Relaxed structures: Ge0.90625Sn0.09375/Si0.25Ge0.75 on Ge(001)

Each layer is strained to the substrate's lattice, and an alloy is one quasirandom cell.

A superlattice of the two layers (Ge83Si10Sn3), relaxed in r2SCAN:
96
Lattice="7.9903 0 0 0 7.9903 0 0 0 34.0585" pbc="T T T"
Ge 4.016 0.022 0.746
Ge 7.971 0.001 0.773
Ge 4.007 3.969 0.761
Ge 7.98 3.992 0.788
Ge 2.007 0.004 2.135
Ge 5.985 0.003 2.213
Ge 2.007 3.988 2.182
Ge 5.985 3.987 2.217
Ge 2.008 1.969 3.582
Ge 5.983 1.994 3.645
Ge 2.005 6.018 3.555
Ge 5.984 5.991 3.641
Ge 0.026 1.974 5.01
Ge 0.044 6.009 5.01
Ge 3.948 6.009 5.027
Ge 3.969 1.975 5.056
Ge 0.105 3.984 6.379
Ge 3.88 4.006 6.422
Ge 0.024 0.004 6.466
Ge 3.972 7.971 6.507
Ge 1.971 3.972 7.943
Sn 6.006 4.057 7.866
Ge 6.013 7.941 7.873
Ge 1.978 0.015 7.957
Ge 1.915 5.988 9.338
Ge 1.989 1.995 9.441
Ge 6.09 6.087 9.416
Sn 5.982 1.919 9.527
Ge 0.03 6.015 10.89
Sn 3.98 6.008 10.894
Ge 0.104 1.985 10.989
Ge 3.876 1.98 11.005
Ge 3.972 3.933 12.442
Ge 0.023 4.017 12.352
Ge 0.048 7.975 12.387
Ge 3.948 0.059 12.475
Ge 6.013 0.017 13.796
Ge 1.976 4.005 13.847
Ge 6.014 3.979 13.795
Ge 1.976 7.985 13.889
Ge 6.019 1.997 15.237
Ge 5.996 5.994 15.21
Ge 1.972 2.008 15.277
Ge 1.992 5.986 15.28
Ge 4.01 2.002 16.652
Ge 7.976 1.998 16.697
Ge 4.01 5.991 16.658
Ge 7.973 5.994 16.673
Ge 4.009 0.002 18.077
Ge 4.009 3.996 18.077
Ge 7.976 3.999 18.091
Ge 7.975 7.989 18.104
Ge 2.006 0.008 19.49
Ge 1.999 3.99 19.481
Ge 5.991 4.019 19.518
Ge 5.983 7.97 19.537
Ge 2.02 2.004 20.922
Ge 5.97 2.011 20.931
Ge 1.997 5.99 20.884
Si 5.993 5.983 20.902
Ge 0 2.003 22.338
Si 3.996 2.031 22.305
Ge 4.016 5.961 22.273
Ge 7.969 5.987 22.291
Ge 4.004 0.02 23.638
Si 0.019 4.01 23.687
Si 3.976 3.979 23.66
Si 7.984 7.975 23.666
Si 2.004 4.001 25
Ge 5.986 4.024 25.027
Ge 1.978 7.984 25.021
Ge 6.015 7.961 25.052
Ge 1.993 2.03 26.397
Ge 5.999 2.003 26.423
Ge 2.026 5.96 26.413
Si 5.969 5.986 26.438
Ge 0.003 2.009 27.831
Ge 3.995 2.002 27.816
Si 4.018 5.988 27.785
Ge 7.969 5.981 27.797
Ge 4.005 4.033 29.194
Ge 7.985 4.002 29.241
Ge 0.001 7.983 29.221
Ge 3.999 7.952 29.185
Ge 2.013 4.004 30.623
Ge 5.981 4.024 30.645
Ge 2.011 7.981 30.62
Ge 5.984 7.961 30.634
Ge 2.036 1.997 32.039
Ge 5.958 1.997 32.033
Ge 2.002 5.992 32.042
Si 5.992 5.992 32.024
Si 4.004 1.997 33.433
Ge 7.984 1.999 33.42
Ge 4.033 5.99 33.418
Ge 7.955 5.989 33.417
